Relaxed structures from a DFT study of the reaction H2O(g) + CH3* → OH* + CH4(g) (exchange with a surface group; the molecule's H atom bonds to the surface group's C atom, and the rest of the molecule stays on the surface) at a surface Ga atom on otherwise clean GaN(11-20); a neighbouring N bears H

They can include metastable forms, forms that only their symmetry keeps from distorting, and reference structures, such as a clean host or a free molecule. Many lattices were held, and may come from another functional. Learned potentials proposed many of the starting structures, and made any amorphous part.

A slab (1 C, 40 Ga, 20 H and 40 N atoms), relaxed in r2SCAN+rVV10 with the first 32 atoms held:
101
Lattice="11.0051 0 0 0 10.3482 0 0 0 22.5" pbc="T T F"
H 3.844 2.071 6
H 9.347 2.071 6
H 1.658 4.658 6
H 7.161 4.658 6
H 3.844 7.245 6
H 9.347 7.245 6
H 1.658 9.832 6
H 7.161 9.832 6
H 1.394 2.281 6.458
H 6.897 2.281 6.458
H 4.109 4.868 6.458
H 9.611 4.868 6.458
H 1.394 7.455 6.458
H 6.897 7.455 6.458
H 4.109 10.042 6.458
H 9.611 10.042 6.458
Ga 0.917 0 7.284
Ga 6.42 0 7.284
N 0.917 1.949 7.284
N 6.42 1.949 7.284
Ga 4.585 2.587 7.284
Ga 10.088 2.587 7.284
N 4.585 4.536 7.284
N 10.088 4.536 7.284
Ga 0.917 5.174 7.284
Ga 6.42 5.174 7.284
N 0.917 7.123 7.284
N 6.42 7.123 7.284
Ga 4.585 7.761 7.284
Ga 10.088 7.761 7.284
N 4.585 9.71 7.284
N 10.088 9.71 7.284
Ga 3.648 0.026 8.872
Ga 9.148 0.026 8.873
N 3.687 1.975 8.894
N 9.19 1.974 8.895
Ga 1.853 2.616 8.874
Ga 7.357 2.621 8.876
N 1.817 4.563 8.897
N 7.305 4.566 8.91
Ga 3.653 5.202 8.877
Ga 9.141 5.199 8.875
N 3.686 7.147 8.895
N 9.19 7.146 8.893
Ga 1.852 7.788 8.875
Ga 7.356 7.784 8.875
N 1.814 9.736 8.895
N 7.317 9.733 8.891
Ga 0.9 0.032 10.463
Ga 6.415 0.029 10.466
N 0.934 1.985 10.465
N 6.445 1.982 10.47
Ga 4.61 2.613 10.455
Ga 10.095 2.618 10.469
N 4.576 4.564 10.479
N 10.064 4.568 10.467
Ga 0.898 5.207 10.464
Ga 6.421 5.208 10.525
N 0.929 7.158 10.465
N 6.436 7.156 10.458
Ga 4.603 7.795 10.461
Ga 10.09 7.789 10.47
N 4.569 9.747 10.461
N 10.068 9.742 10.464
Ga 3.651 0.019 12.103
Ga 9.153 0.019 12.111
N 3.669 1.978 12.071
N 9.178 1.966 12.086
Ga 1.845 2.618 12.105
Ga 7.362 2.631 12.116
N 1.845 4.567 12.08
N 7.301 4.567 12.132
Ga 3.663 5.225 12.065
Ga 9.129 5.188 12.112
N 9.169 7.139 12.082
N 3.66 7.153 12.072
Ga 1.842 7.794 12.106
Ga 7.332 7.759 12.12
N 1.828 9.74 12.075
N 7.341 9.717 12.067
Ga 6.243 0.109 13.446
Ga 4.778 2.671 13.446
Ga 0.724 5.337 13.439
Ga 4.786 7.908 13.439
Ga 0.739 0.156 13.461
Ga 10.273 2.737 13.463
Ga 10.259 7.913 13.461
N 4.599 4.546 13.646
N 6.439 1.925 13.654
N 0.95 1.97 13.676
N 10.076 4.548 13.657
N 0.937 7.145 13.671
N 6.423 7.138 13.657
N 4.551 9.724 13.663
N 10.072 9.728 13.671
Ga 6.534 5.259 13.863
H 4.097 4.804 14.497
H 7.244 3.518 15.614
C 7.234 4.609 15.57
H 8.252 4.978 15.71
H 6.612 4.996 16.384

A slab (1 C, 40 Ga, 22 H, 40 N and 1 O atoms), relaxed in r2SCAN+rVV10 with the first 32 atoms held:
104
Lattice="11.0051 0 0 0 10.3482 0 0 0 22.5" pbc="T T F"
H 3.844 2.071 6
H 9.347 2.071 6
H 1.658 4.658 6
H 7.161 4.658 6
H 3.844 7.245 6
H 9.347 7.245 6
H 1.658 9.832 6
H 7.161 9.832 6
H 1.394 2.281 6.458
H 6.897 2.281 6.458
H 4.109 4.868 6.458
H 9.611 4.868 6.458
H 1.394 7.455 6.458
H 6.897 7.455 6.458
H 4.109 10.042 6.458
H 9.611 10.042 6.458
Ga 0.917 0 7.284
Ga 6.42 0 7.284
N 0.917 1.949 7.284
N 6.42 1.949 7.284
Ga 4.585 2.587 7.284
Ga 10.088 2.587 7.284
N 4.585 4.536 7.284
N 10.088 4.536 7.284
Ga 0.917 5.174 7.284
Ga 6.42 5.174 7.284
N 0.917 7.123 7.284
N 6.42 7.123 7.284
Ga 4.585 7.761 7.284
Ga 10.088 7.761 7.284
N 4.585 9.71 7.284
N 10.088 9.71 7.284
Ga 3.646 0.026 8.872
Ga 9.151 0.024 8.874
N 3.686 1.974 8.893
N 9.189 1.973 8.893
Ga 1.852 2.615 8.873
Ga 7.358 2.621 8.873
N 1.815 4.562 8.898
N 7.306 4.567 8.91
Ga 3.649 5.202 8.874
Ga 9.144 5.204 8.875
N 3.686 7.147 8.896
N 9.196 7.149 8.894
Ga 1.85 7.788 8.878
Ga 7.361 7.783 8.874
N 1.816 9.736 8.894
N 7.317 9.732 8.892
Ga 0.905 0.027 10.468
Ga 6.413 0.028 10.463
N 0.937 1.983 10.464
N 6.44 1.981 10.465
Ga 4.603 2.609 10.455
Ga 10.098 2.613 10.465
N 4.566 4.561 10.479
N 10.066 4.563 10.467
Ga 0.896 5.213 10.465
Ga 6.411 5.205 10.516
N 0.943 7.16 10.472
N 6.423 7.154 10.457
Ga 4.591 7.798 10.465
Ga 10.101 7.792 10.484
N 4.566 9.748 10.465
N 10.074 9.746 10.46
Ga 3.65 0.008 12.113
Ga 9.168 0.011 12.114
N 3.662 1.97 12.072
N 9.177 1.97 12.081
Ga 1.836 2.614 12.108
Ga 7.365 2.626 12.102
N 1.827 4.564 12.085
N 7.296 4.563 12.122
Ga 3.642 5.229 12.055
Ga 9.126 5.205 12.089
N 9.179 7.147 12.056
N 3.675 7.156 12.097
Ga 1.825 7.794 12.143
Ga 7.354 7.757 12.082
N 1.828 9.741 12.086
N 7.344 9.718 12.063
Ga 6.261 0.122 13.441
Ga 4.77 2.662 13.438
Ga 0.714 5.352 13.444
Ga 4.831 7.899 13.448
Ga 0.708 0.147 13.46
Ga 10.262 2.747 13.463
N 4.578 4.543 13.629
Ga 10.153 7.873 13.617
N 6.442 1.942 13.654
N 0.934 1.972 13.672
N 10.043 4.57 13.685
N 6.494 7.126 13.689
N 0.899 7.153 13.675
N 4.582 9.712 13.664
N 10.051 9.733 13.68
Ga 6.494 5.208 13.829
H 4.08 4.8 14.483
H 8.004 7.159 14.684
H 9.154 6.063 14.886
O 8.968 7.027 14.987
H 8.103 4.107 15.531
C 7.104 4.544 15.58
H 6.429 3.764 15.942
H 7.117 5.36 16.309

A slab (1 C, 40 Ga, 22 H, 40 N and 1 O atoms), relaxed in r2SCAN+rVV10 with the first 32 atoms held:
104
Lattice="11.0051 0 0 0 10.3482 0 0 0 22.5" pbc="T T F"
H 3.844 2.071 6
H 9.347 2.071 6
H 1.658 4.658 6
H 7.161 4.658 6
H 3.844 7.245 6
H 9.347 7.245 6
H 1.658 9.832 6
H 7.161 9.832 6
H 1.394 2.281 6.458
H 6.897 2.281 6.458
H 4.109 4.868 6.458
H 9.611 4.868 6.458
H 1.394 7.455 6.458
H 6.897 7.455 6.458
H 4.109 10.042 6.458
H 9.611 10.042 6.458
Ga 0.917 0 7.284
Ga 6.42 0 7.284
N 0.917 1.949 7.284
N 6.42 1.949 7.284
Ga 4.585 2.587 7.284
Ga 10.088 2.587 7.284
N 4.585 4.536 7.284
N 10.088 4.536 7.284
Ga 0.917 5.174 7.284
Ga 6.42 5.174 7.284
N 0.917 7.123 7.284
N 6.42 7.123 7.284
Ga 4.585 7.761 7.284
Ga 10.088 7.761 7.284
N 4.585 9.71 7.284
N 10.088 9.71 7.284
Ga 3.644 0.025 8.87
Ga 9.154 0.02 8.876
N 3.687 1.975 8.893
N 9.191 1.97 8.891
Ga 1.849 2.615 8.875
Ga 7.364 2.615 8.872
N 1.814 4.561 8.902
N 7.313 4.562 8.903
Ga 3.644 5.204 8.87
Ga 9.152 5.21 8.876
N 3.684 7.148 8.895
N 9.195 7.152 8.899
Ga 1.843 7.788 8.881
Ga 7.364 7.785 8.877
N 1.816 9.736 8.892
N 7.316 9.733 8.893
Ga 4.608 2.615 10.448
Ga 0.9 0.024 10.466
Ga 6.417 0.026 10.464
N 0.936 1.982 10.464
N 6.443 1.983 10.47
Ga 10.097 2.614 10.466
N 4.574 4.568 10.482
N 10.06 4.563 10.465
Ga 0.891 5.208 10.474
Ga 6.417 5.216 10.479
N 0.93 7.152 10.465
N 6.427 7.16 10.471
Ga 4.591 7.799 10.462
Ga 10.088 7.784 10.514
N 4.571 9.75 10.461
N 10.072 9.738 10.454
Ga 3.617 5.233 12.04
Ga 3.641 0.019 12.093
N 3.666 1.981 12.061
N 9.179 1.95 12.07
Ga 1.832 2.615 12.109
Ga 7.38 2.603 12.102
N 1.83 4.564 12.098
N 7.313 4.551 12.104
Ga 9.162 5.219 12.118
N 9.177 7.15 12.093
N 3.644 7.157 12.08
Ga 1.782 7.788 12.139
Ga 7.373 7.777 12.11
N 1.837 9.733 12.067
N 7.343 9.726 12.073
Ga 9.188 10.338 12.121
Ga 4.766 2.631 13.434
Ga 10.296 2.693 13.45
Ga 4.74 7.944 13.433
Ga 0.725 0.121 13.458
Ga 6.27 0.124 13.452
Ga 0.695 5.361 13.477
N 10.074 4.494 13.633
Ga 6.392 5.346 13.558
N 0.975 1.943 13.677
N 6.452 1.954 13.677
N 4.614 4.531 13.651
N 0.893 7.158 13.677
N 6.401 7.175 13.686
N 10.071 9.734 13.669
N 4.567 9.758 13.665
Ga 10.101 7.84 13.798
H 4.111 4.819 14.491
H 7.045 3.748 15.074
H 8.212 7.544 15.104
H 7.988 5.371 15.236
O 9.101 7.169 15.175
C 7.365 4.589 15.71
H 6.534 5.017 16.274
H 8.066 4.127 16.41

A slab (1 C, 40 Ga, 22 H, 40 N and 1 O atoms), relaxed in r2SCAN+rVV10 with the first 32 atoms held:
104
Lattice="11.0051 0 0 0 10.3482 0 0 0 22.5" pbc="T T F"
H 3.844 2.071 6
H 9.347 2.071 6
H 1.658 4.658 6
H 7.161 4.658 6
H 3.844 7.245 6
H 9.347 7.245 6
H 1.658 9.832 6
H 7.161 9.832 6
H 1.394 2.281 6.458
H 6.897 2.281 6.458
H 4.109 4.868 6.458
H 9.611 4.868 6.458
H 1.394 7.455 6.458
H 6.897 7.455 6.458
H 4.109 10.042 6.458
H 9.611 10.042 6.458
Ga 0.917 0 7.284
Ga 6.42 0 7.284
N 0.917 1.949 7.284
N 6.42 1.949 7.284
Ga 4.585 2.587 7.284
Ga 10.088 2.587 7.284
N 4.585 4.536 7.284
N 10.088 4.536 7.284
Ga 0.917 5.174 7.284
Ga 6.42 5.174 7.284
N 0.917 7.123 7.284
N 6.42 7.123 7.284
Ga 4.585 7.761 7.284
Ga 10.088 7.761 7.284
N 4.585 9.71 7.284
N 10.088 9.71 7.284
Ga 3.646 0.026 8.872
Ga 9.151 0.025 8.874
N 3.686 1.974 8.893
N 9.188 1.973 8.893
Ga 1.851 2.616 8.873
Ga 7.357 2.621 8.874
N 1.815 4.562 8.898
N 7.305 4.567 8.91
Ga 3.649 5.202 8.873
Ga 9.142 5.204 8.874
N 3.687 7.147 8.897
N 9.196 7.149 8.894
Ga 1.851 7.788 8.878
Ga 7.361 7.782 8.875
N 1.816 9.736 8.894
N 7.317 9.731 8.891
Ga 0.906 0.028 10.468
Ga 6.414 0.027 10.462
N 0.935 1.983 10.463
N 6.44 1.98 10.465
Ga 4.603 2.608 10.455
Ga 10.097 2.613 10.465
N 4.565 4.561 10.479
N 10.064 4.564 10.467
Ga 0.894 5.214 10.462
Ga 6.41 5.204 10.517
N 0.944 7.161 10.473
N 6.425 7.153 10.459
Ga 4.593 7.798 10.466
Ga 10.101 7.793 10.484
N 4.567 9.748 10.464
N 10.074 9.747 10.46
Ga 3.651 0.007 12.113
Ga 9.169 0.011 12.115
N 3.661 1.969 12.072
N 9.177 1.971 12.082
Ga 1.835 2.614 12.106
Ga 7.364 2.626 12.103
N 1.825 4.564 12.082
N 7.293 4.562 12.124
Ga 3.639 5.229 12.054
Ga 9.123 5.206 12.089
N 9.181 7.147 12.057
N 3.675 7.156 12.097
Ga 1.827 7.796 12.143
Ga 7.356 7.756 12.086
N 1.829 9.742 12.086
N 7.346 9.717 12.063
Ga 6.26 0.123 13.438
Ga 4.768 2.662 13.438
Ga 0.713 5.353 13.438
Ga 4.832 7.896 13.449
Ga 0.709 0.15 13.459
Ga 10.262 2.749 13.463
N 4.573 4.542 13.629
Ga 10.158 7.871 13.618
N 6.44 1.942 13.653
N 0.933 1.974 13.671
N 10.042 4.572 13.685
N 6.494 7.123 13.691
N 0.903 7.153 13.675
N 4.583 9.71 13.663
N 10.054 9.732 13.68
Ga 6.49 5.207 13.831
H 4.074 4.797 14.483
H 8.016 7.147 14.691
H 9.167 6.049 14.878
O 8.979 7.013 14.987
H 8.061 4.015 15.508
C 7.1 4.529 15.578
H 6.378 3.807 15.969
H 7.196 5.347 16.297

A slab (1 C, 40 Ga, 22 H, 40 N and 1 O atoms), relaxed in r2SCAN+rVV10 with the first 32 atoms held:
104
Lattice="11.0051 0 0 0 10.3482 0 0 0 22.5" pbc="T T F"
H 3.844 2.071 6
H 9.347 2.071 6
H 1.658 4.658 6
H 7.161 4.658 6
H 3.844 7.245 6
H 9.347 7.245 6
H 1.658 9.832 6
H 7.161 9.832 6
H 1.394 2.281 6.458
H 6.897 2.281 6.458
H 4.109 4.868 6.458
H 9.611 4.868 6.458
H 1.394 7.455 6.458
H 6.897 7.455 6.458
H 4.109 10.042 6.458
H 9.611 10.042 6.458
Ga 0.917 0 7.284
Ga 6.42 0 7.284
N 0.917 1.949 7.284
N 6.42 1.949 7.284
Ga 4.585 2.587 7.284
Ga 10.088 2.587 7.284
N 4.585 4.536 7.284
N 10.088 4.536 7.284
Ga 0.917 5.174 7.284
Ga 6.42 5.174 7.284
N 0.917 7.123 7.284
N 6.42 7.123 7.284
Ga 4.585 7.761 7.284
Ga 10.088 7.761 7.284
N 4.585 9.71 7.284
N 10.088 9.71 7.284
Ga 3.652 0.025 8.874
Ga 9.145 0.026 8.874
N 3.688 1.974 8.894
N 9.19 1.974 8.895
Ga 1.856 2.615 8.87
Ga 7.355 2.622 8.877
N 1.82 4.562 8.893
N 7.305 4.566 8.909
Ga 3.659 5.207 8.877
Ga 9.137 5.199 8.874
N 9.187 7.147 8.893
N 3.691 7.151 8.897
Ga 1.858 7.787 8.869
Ga 7.352 7.785 8.879
N 1.815 9.734 8.894
N 7.317 9.734 8.892
Ga 0.897 0.035 10.457
Ga 6.418 0.028 10.471
N 0.931 1.987 10.462
N 6.448 1.981 10.471
Ga 4.612 2.611 10.455
Ga 10.091 2.617 10.469
N 4.58 4.561 10.473
N 10.059 4.568 10.47
Ga 0.892 5.201 10.45
Ga 6.423 5.21 10.526
N 0.911 7.154 10.454
N 6.445 7.157 10.465
Ga 4.612 7.795 10.478
Ga 10.074 7.794 10.471
N 4.573 9.749 10.462
N 10.064 9.745 10.47
N 3.656 7.157 12.048
Ga 1.854 7.796 12.044
Ga 3.664 0.013 12.11
Ga 9.146 0.017 12.12
N 3.669 1.977 12.067
N 9.176 1.967 12.092
Ga 1.853 2.617 12.094
Ga 7.354 2.631 12.124
N 1.85 4.566 12.062
N 7.299 4.569 12.135
Ga 3.673 5.235 12.054
Ga 9.119 5.191 12.112
N 9.175 7.144 12.104
N 1.829 9.739 12.068
N 7.339 9.716 12.076
Ga 7.301 7.758 12.156
Ga 6.216 0.097 13.443
Ga 0.747 0.171 13.445
Ga 0.73 5.313 13.408
Ga 4.773 2.671 13.452
Ga 10.272 2.743 13.458
Ga 10.277 7.915 13.461
N 4.588 4.545 13.64
Ga 4.658 7.859 13.583
N 6.431 1.918 13.654
N 0.952 1.983 13.672
N 10.079 4.559 13.659
N 0.982 7.138 13.68
N 6.365 7.146 13.66
N 4.532 9.73 13.681
N 10.092 9.726 13.677
Ga 6.516 5.277 13.864
H 4.089 4.838 14.481
H 2.289 7.27 14.552
O 3.269 7.235 14.965
H 7.543 3.532 15.447
C 7.249 4.579 15.543
H 3.277 7.83 15.726
H 8.117 5.17 15.841
H 6.492 4.652 16.333

A slab (1 C, 40 Ga, 22 H, 40 N and 1 O atoms), relaxed in r2SCAN+rVV10 with the first 32 atoms held:
104
Lattice="11.0051 0 0 0 10.3482 0 0 0 22.5" pbc="T T F"
H 3.844 2.071 6
H 9.347 2.071 6
H 1.658 4.658 6
H 7.161 4.658 6
H 3.844 7.245 6
H 9.347 7.245 6
H 1.658 9.832 6
H 7.161 9.832 6
H 1.394 2.281 6.458
H 6.897 2.281 6.458
H 4.109 4.868 6.458
H 9.611 4.868 6.458
H 1.394 7.455 6.458
H 6.897 7.455 6.458
H 4.109 10.042 6.458
H 9.611 10.042 6.458
Ga 0.917 0 7.284
Ga 6.42 0 7.284
N 0.917 1.949 7.284
N 6.42 1.949 7.284
Ga 4.585 2.587 7.284
Ga 10.088 2.587 7.284
N 4.585 4.536 7.284
N 10.088 4.536 7.284
Ga 0.917 5.174 7.284
Ga 6.42 5.174 7.284
N 0.917 7.123 7.284
N 6.42 7.123 7.284
Ga 4.585 7.761 7.284
Ga 10.088 7.761 7.284
N 4.585 9.71 7.284
N 10.088 9.71 7.284
Ga 3.648 0.026 8.871
Ga 9.148 0.023 8.878
N 3.687 1.974 8.893
N 9.189 1.973 8.896
Ga 1.853 2.615 8.872
Ga 7.357 2.621 8.877
N 1.818 4.561 8.893
N 7.305 4.566 8.912
Ga 3.654 5.203 8.873
Ga 9.14 5.204 8.874
N 3.685 7.148 8.891
N 9.195 7.149 8.898
Ga 1.85 7.789 8.874
Ga 7.36 7.783 8.876
N 1.814 9.736 8.894
N 7.316 9.733 8.892
Ga 0.893 5.214 10.448
Ga 0.895 0.029 10.461
Ga 6.418 0.026 10.469
N 0.931 1.982 10.46
N 6.445 1.981 10.472
Ga 4.609 2.611 10.453
Ga 10.093 2.609 10.47
N 4.575 4.561 10.474
N 10.063 4.562 10.473
Ga 6.418 5.21 10.525
N 0.925 7.16 10.458
N 6.437 7.157 10.458
Ga 4.605 7.796 10.455
Ga 10.085 7.792 10.494
N 4.57 9.748 10.46
N 10.063 9.747 10.474
Ga 3.653 5.231 12.047
Ga 3.646 0.018 12.099
Ga 9.162 0.003 12.139
N 3.665 1.976 12.066
N 9.178 1.971 12.1
Ga 1.84 2.605 12.097
Ga 7.358 2.626 12.119
N 1.838 4.552 12.055
N 7.298 4.563 12.139
Ga 9.118 5.205 12.085
N 9.174 7.144 12.089
N 3.649 7.155 12.051
Ga 1.828 7.804 12.102
Ga 7.337 7.754 12.127
N 1.822 9.749 12.073
N 7.341 9.718 12.076
Ga 6.238 0.109 13.448
Ga 4.768 2.668 13.443
Ga 0.762 5.359 13.397
Ga 4.767 7.907 13.42
Ga 0.714 0.141 13.458
Ga 10.267 2.745 13.471
N 4.569 4.543 13.63
N 6.397 7.128 13.647
Ga 10.184 7.852 13.617
N 6.431 1.93 13.662
N 0.936 1.969 13.67
N 10.08 4.583 13.688
N 0.947 7.156 13.651
N 4.545 9.724 13.662
N 10.062 9.712 13.706
Ga 6.496 5.256 13.855
H 4.069 4.805 14.48
H 9.566 5.727 14.674
O 9.345 6.697 15.032
H 8.035 3.979 15.491
C 7.098 4.533 15.583
H 9.726 6.784 15.914
H 6.357 3.843 15.994
H 7.246 5.359 16.282

A slab (40 Ga, 18 H, 40 N and 1 O atoms), relaxed in r2SCAN+rVV10 with the first 32 atoms held:
99
Lattice="11.0051 0 0 0 10.3482 0 0 0 22.5" pbc="T T F"
H 3.844 2.071 6
H 9.347 2.071 6
H 1.658 4.658 6
H 7.161 4.658 6
H 3.844 7.245 6
H 9.347 7.245 6
H 1.658 9.832 6
H 7.161 9.832 6
H 1.394 2.281 6.458
H 6.897 2.281 6.458
H 4.109 4.868 6.458
H 9.611 4.868 6.458
H 1.394 7.455 6.458
H 6.897 7.455 6.458
H 4.109 10.042 6.458
H 9.611 10.042 6.458
Ga 0.917 0 7.284
Ga 6.42 0 7.284
N 0.917 1.949 7.284
N 6.42 1.949 7.284
Ga 4.585 2.587 7.284
Ga 10.088 2.587 7.284
N 4.585 4.536 7.284
N 10.088 4.536 7.284
Ga 0.917 5.174 7.284
Ga 6.42 5.174 7.284
N 0.917 7.123 7.284
N 6.42 7.123 7.284
Ga 4.585 7.761 7.284
Ga 10.088 7.761 7.284
N 4.585 9.71 7.284
N 10.088 9.71 7.284
Ga 3.644 0.025 8.869
Ga 9.155 0.02 8.877
N 3.686 1.975 8.894
N 9.191 1.97 8.892
Ga 1.848 2.615 8.876
Ga 7.364 2.611 8.872
N 1.812 4.562 8.903
N 7.315 4.559 8.896
Ga 3.64 5.205 8.869
Ga 9.155 5.211 8.875
N 3.685 7.148 8.897
N 9.196 7.153 8.9
Ga 1.843 7.787 8.883
Ga 7.366 7.786 8.877
N 1.816 9.735 8.892
N 7.316 9.734 8.893
Ga 0.901 0.023 10.467
Ga 6.416 0.025 10.466
N 0.936 1.981 10.465
N 6.44 1.982 10.469
Ga 4.605 2.613 10.45
Ga 10.095 2.613 10.469
N 4.571 4.568 10.482
N 10.057 4.562 10.463
Ga 0.886 5.206 10.476
Ga 6.412 5.217 10.457
N 0.931 7.151 10.466
N 6.426 7.16 10.472
Ga 4.589 7.801 10.466
Ga 10.09 7.784 10.518
N 10.073 9.736 10.454
N 4.571 9.75 10.462
Ga 3.6 5.232 12.034
Ga 3.643 0.02 12.094
N 9.176 1.945 12.069
N 3.665 1.982 12.066
Ga 1.826 2.612 12.116
Ga 7.378 2.595 12.104
N 7.315 4.543 12.081
N 1.821 4.562 12.102
Ga 9.164 5.22 12.122
N 9.177 7.149 12.095
N 3.646 7.156 12.087
Ga 1.776 7.788 12.145
Ga 7.382 7.782 12.108
N 1.84 9.731 12.068
N 7.341 9.727 12.076
Ga 9.19 10.334 12.124
Ga 4.765 2.622 13.444
Ga 4.733 7.947 13.445
Ga 0.725 0.115 13.462
Ga 6.277 0.132 13.461
Ga 10.288 2.686 13.457
Ga 0.686 5.362 13.489
Ga 6.336 5.361 13.454
N 10.073 4.485 13.622
N 0.971 1.937 13.678
N 6.455 1.963 13.683
N 4.604 4.523 13.654
N 0.89 7.159 13.681
N 6.399 7.163 13.684
N 10.072 9.727 13.668
N 4.575 9.761 13.664
Ga 10.091 7.833 13.824
H 4.12 4.831 14.499
H 8.192 7.362 15.08
O 9.123 7.132 15.192
